Computed properties of TiCr6Ge6 (P6/mmm)

TiCr6Ge6 was derived from ZrCr6Ge6 (P6/mmm; itself a constructed crystal) by replacing Zr by Ti.

The geometry is from r2SCAN (VASP, 500 eV cutoff) under symmetry constraints. Values from PBEsol (VASP), the machine-learned potential PET-OMat-S and SOGGA (VASP) follow a separate relaxation.

Computing times, on virtual CPUs of a shared Intel Xeon server
Method | k-points | One run
r2SCAN (VASP) | 8×8×4 | not given
r2SCAN (GPAW) | 8×8×4 | 3.2 min on 8 CPUs
PBEsol (VASP) | 8×8×4 | not given
SOGGA (VASP) | 8×8×4 | not given
SCAN (VASP) | 8×8×4 | not given
PET-OMat-S | n/a | under 1 s on 1 CPU
One run is the wall time to compute the 13-atom cell from scratch, at fixed geometry with those k-points, plus any analysis of its bands, orbitals and charges, which differs between methods.

The properties listed below are for a state with no moment on Cr. SOGGA is a GGA for solids, which keeps the gradient expansion to second order. The density of states is a broadened average over interpolated bands, and can be 20% or more from the value at the Fermi level itself.

Property | Method and value
Formation energy (eV/atom) | r2SCAN gives −0.001, PBEsol gives −0.196, PET-OMat-S gives −0.137, SOGGA gives −0.247
Volume per atom (Å³) | r2SCAN gives 13.50, PBEsol gives 13.33, PET-OMat-S gives 13.79, SOGGA gives 13.22
Bulk modulus (GPa) | PET-OMat-S gives 163
Density of states within 0.4 eV of E_F (states/eV per atom) | r2SCAN gives 0.79, PBEsol gives 0.91, SOGGA gives 0.89

It has no band gap in r2SCAN, and the states at the Fermi level are mainly Cr d.

At 0 K, PET-OMat-S finds no imaginary vibration in a supercell of 52 atoms.

The crystal is hexagonal (P6/mmm). Its primitive cell in extended XYZ format, in Å:
13
Lattice="0 2.4848 -4.3038 0 2.4848 4.3038 8.2048 0 0" pbc="T T T"
Cr 2.032 1.242 -2.152
Cr 6.172 1.242 -2.152
Cr 2.032 2.485 0
Cr 6.172 2.485 0
Cr 2.032 1.242 2.152
Cr 6.172 1.242 2.152
Ge 0 2.485 1.435
Ge 0 2.485 -1.435
Ge 4.102 2.485 1.435
Ge 4.102 2.485 -1.435
Ge 2.778 0 0
Ge 5.427 0 0
Ti 0 0 0